Relaxed point defects in AlTiLaBaO6 (P42/mmc)

Each is one defect in a periodic cell, named by the atoms that it adds and removes. Nearby atoms may have rearranged, and its site needn't be the most stable one. Unless it was free, the lattice is the bulk crystal's, which may come from another functional.

One interstitial Na atom (Al8Ba8La8NaO48Ti8, charge +1), relaxed in r2SCAN:
81
Lattice="5.5279 5.5279 -7.7312 5.5279 -5.5279 -7.7312 -5.5279 5.5279 -7.7312" pbc="T T T"
Na 4.315 6.737 -21.285
O 4.254 4.254 -19.403
O 4.13 6.904 -19.246
Ba 2.763 2.77 -17.419
O 5.525 2.797 -17.396
O 2.776 5.5 -17.442
Ba 2.76 8.283 -17.422
O 6.804 1.347 -15.521
O 4.201 1.353 -15.517
Al 5.508 2.774 -15.492
O 1.321 4.164 -15.504
O 4.203 4.17 -15.483
O 6.809 4.218 -15.477
Ti 2.772 5.495 -15.499
O 1.303 6.822 -15.516
O 1.393 9.624 -15.484
O 1.276 1.269 -15.44
La 0.501 -0.491 -13.558
Ba 2.737 2.738 -13.551
O 5.491 2.737 -13.578
O -0.029 2.92 -13.583
La -0.001 5.484 -13.573
O 0.058 8.218 -13.583
O 2.846 -0.049 -13.52
La 5.575 0.007 -13.527
O 8.129 0.036 -13.522
O 2.77 5.513 -13.527
O 1.312 1.266 -11.654
O 1.434 -1.384 -11.618
O 4.234 -1.303 -11.585
O 6.894 -1.316 -11.598
Al 2.829 -0.01 -11.586
Al 8.28 0.007 -11.6
O 4.176 1.316 -11.592
O 6.84 1.318 -11.582
Ti -0.004 2.781 -11.595
Ti 5.487 2.769 -11.593
O 1.347 4.205 -11.606
O 4.17 4.204 -11.62
O -1.343 4.251 -11.59
Al 2.775 5.504 -11.618
O 1.342 6.804 -11.593
O 4.209 6.816 -11.61
O -1.345 6.857 -11.591
Ti -0.003 8.202 -11.558
Ba 2.774 -2.755 -9.689
O 5.56 -2.773 -9.662
La -0.004 0.005 -9.719
O 2.734 0.01 -9.713
La 5.557 -0.025 -9.688
O 0.027 2.779 -9.662
Ba 2.77 2.764 -9.687
O 5.523 2.799 -9.657
O -2.79 5.534 -9.711
La 0.063 5.471 -9.69
O 2.754 5.505 -9.714
O 4.149 -4.118 -7.859
Al 5.524 -2.748 -7.772
O 4.215 -1.303 -7.786
Ti 2.765 0.045 -7.78
O -1.29 1.327 -7.763
O 1.325 1.362 -7.753
O 4.213 1.362 -7.778
Al 5.544 2.704 -7.786
Al 0.027 2.759 -7.757
O -1.271 4.19 -7.784
O 1.329 4.186 -7.773
Ti -2.665 5.534 -7.82
Ti 2.749 5.536 -7.781
O 4.267 4.232 -7.71
Ba 2.556 -2.548 -5.82
La -0.027 0.031 -5.824
O 2.792 0.044 -5.795
Ba -2.668 2.673 -5.819
O 0.02 2.767 -5.847
Ba 2.792 2.796 -5.822
O 1.313 -1.274 -3.895
Al 2.76 0.024 -3.883
O 1.363 1.329 -3.891
Ti 0.036 2.762 -3.875
La 0.001 0.012 -1.92

One interstitial Na atom (Al8Ba8La8NaO48Ti8, charge -1), relaxed in r2SCAN:
81
Lattice="5.5279 5.5279 -7.7312 5.5279 -5.5279 -7.7312 -5.5279 5.5279 -7.7312" pbc="T T T"
O 4.208 4.264 -19.401
O 4.162 6.849 -19.328
Ba 2.764 2.776 -17.88
O 5.503 2.759 -17.394
O 2.758 5.502 -17.444
La 5.525 5.512 -17.378
Ba 2.763 8.283 -17.376
Ti 8.292 0.017 -15.464
O 1.252 1.308 -15.463
O 4.278 1.307 -15.461
O 6.834 1.366 -15.459
Na 2.766 2.733 -15.464
Al 5.546 2.763 -15.464
O 1.271 4.193 -15.462
O 4.257 4.194 -15.469
O 6.82 4.174 -15.465
Ti 2.764 5.547 -15.464
O 1.299 6.863 -15.46
Al 0.009 8.29 -15.463
O 1.311 9.694 -15.465
O 0.014 8.292 -13.574
La 0.003 0.022 -13.546
O 2.763 0.03 -13.487
La 5.522 0.017 -13.546
O 8.296 0.024 -13.521
O 0.026 2.765 -13.533
O 5.499 2.772 -13.534
La 0.002 5.511 -13.548
O 2.768 5.496 -13.483
La 5.523 5.509 -13.549
Ba 2.764 8.282 -13.547
Ba 2.763 2.772 -13.05
O 6.85 -1.266 -11.675
O -1.323 6.796 -11.675
O 1.366 -1.319 -11.598
O 4.162 -1.319 -11.6
Al 2.764 -0.035 -11.567
Al 8.291 0.039 -11.633
O 6.891 1.321 -11.603
Ti -0.059 2.766 -11.555
Ti 5.585 2.765 -11.556
O -1.366 4.208 -11.592
Al 2.763 5.565 -11.562
O 1.364 6.847 -11.603
O 4.163 6.847 -11.597
Ti 0.057 8.292 -11.64
O 1.321 1.267 -11.524
O 4.205 1.268 -11.525
O 1.321 4.26 -11.523
O 4.205 4.259 -11.52
O 5.555 -2.763 -9.662
O 2.763 -0.022 -9.675
O -2.763 5.56 -9.709
O 2.76 5.556 -9.675
Ba 2.764 -2.758 -9.646
La 5.531 -0.016 -9.648
O -0.016 2.756 -9.621
Ba 2.764 2.765 -9.591
O 5.545 2.752 -9.622
La -0.005 5.55 -9.65
O 4.222 -4.161 -7.733
Al 5.51 -2.763 -7.731
O 4.236 -1.352 -7.732
Ti 2.763 -0.009 -7.731
O -1.302 1.337 -7.732
O 1.289 1.34 -7.731
O 4.237 1.342 -7.729
Al -0.01 2.761 -7.732
O -1.311 4.167 -7.733
O 1.285 4.193 -7.732
O 4.242 4.193 -7.735
Ti -2.765 5.479 -7.732
Ba 2.763 2.763 -5.871
Ba 2.764 -2.758 -5.82
O 2.763 -0.026 -5.787
O -0.017 2.76 -5.842
O 1.365 -1.319 -3.859
Al 2.763 -0.035 -3.896
O 1.321 1.268 -3.939
Ti -0.058 2.765 -3.908
La 0.004 0.023 -1.917

One interstitial Na atom (Al8Ba8La8NaO48Ti8, atomic moments summing to 0.9 μB), relaxed in r2SCAN:
81
Lattice="5.5279 5.5279 -7.7312 5.5279 -5.5279 -7.7312 -5.5279 5.5279 -7.7312" pbc="T T T"
O 4.215 4.253 -19.397
O 4.164 6.86 -19.324
Ba 2.764 2.769 -17.872
O 5.502 2.759 -17.401
O 2.757 5.502 -17.446
La 5.522 5.51 -17.373
Ba 2.763 8.288 -17.364
Ti 8.292 0.015 -15.464
O 1.25 1.311 -15.463
O 4.278 1.311 -15.462
O 6.835 1.363 -15.46
Na 2.764 2.738 -15.463
Al 5.546 2.763 -15.464
O 1.268 4.195 -15.462
O 4.26 4.195 -15.467
O 6.826 4.173 -15.464
Ti 2.764 5.55 -15.463
O 1.297 6.864 -15.461
Al 0.006 8.29 -15.463
O 1.303 9.701 -15.465
La 0.006 0.021 -13.555
La 5.517 0.02 -13.556
La 0.005 5.509 -13.554
La 5.52 5.508 -13.554
O 0.016 8.293 -13.568
Ba 2.764 8.288 -13.563
O 2.763 0.028 -13.484
O 8.296 0.024 -13.518
O 0.026 2.764 -13.526
O 5.499 2.77 -13.526
O 2.768 5.498 -13.481
Ba 2.763 2.768 -13.054
O 6.842 -1.276 -11.671
O -1.315 6.805 -11.67
O 1.363 -1.332 -11.602
O 4.165 -1.331 -11.603
Al 2.764 -0.034 -11.568
Al 8.291 0.036 -11.631
O 6.889 1.331 -11.6
Ti -0.068 2.764 -11.554
Ti 5.594 2.764 -11.555
O -1.363 4.197 -11.59
Al 2.764 5.563 -11.565
O 1.361 6.859 -11.605
O 4.165 6.859 -11.6
Ti 0.067 8.292 -11.641
O 1.313 1.275 -11.528
O 4.213 1.276 -11.529
O 1.313 4.251 -11.526
O 4.213 4.251 -11.523
O 5.556 -2.764 -9.669
O 2.764 -0.024 -9.679
O -2.764 5.559 -9.712
O 2.76 5.555 -9.679
Ba 2.764 -2.763 -9.643
La 5.534 -0.017 -9.641
O -0.017 2.758 -9.627
Ba 2.764 2.766 -9.596
O 5.546 2.754 -9.627
La -0.009 5.55 -9.639
O 4.22 -4.165 -7.733
Al 5.509 -2.764 -7.732
O 4.23 -1.354 -7.732
Ti 2.764 -0.009 -7.732
O -1.299 1.338 -7.732
O 1.294 1.339 -7.731
O 4.231 1.34 -7.73
Al -0.006 2.762 -7.732
O -1.303 4.174 -7.733
O 1.292 4.193 -7.732
O 4.237 4.194 -7.735
Ti -2.765 5.486 -7.732
Ba 2.763 2.766 -5.868
Ba 2.764 -2.763 -5.821
O 2.762 -0.027 -5.784
O -0.018 2.762 -5.837
O 1.362 -1.331 -3.858
Al 2.763 -0.033 -3.895
O 1.314 1.277 -3.936
Ti -0.067 2.764 -3.91
La 0.009 0.022 -1.908
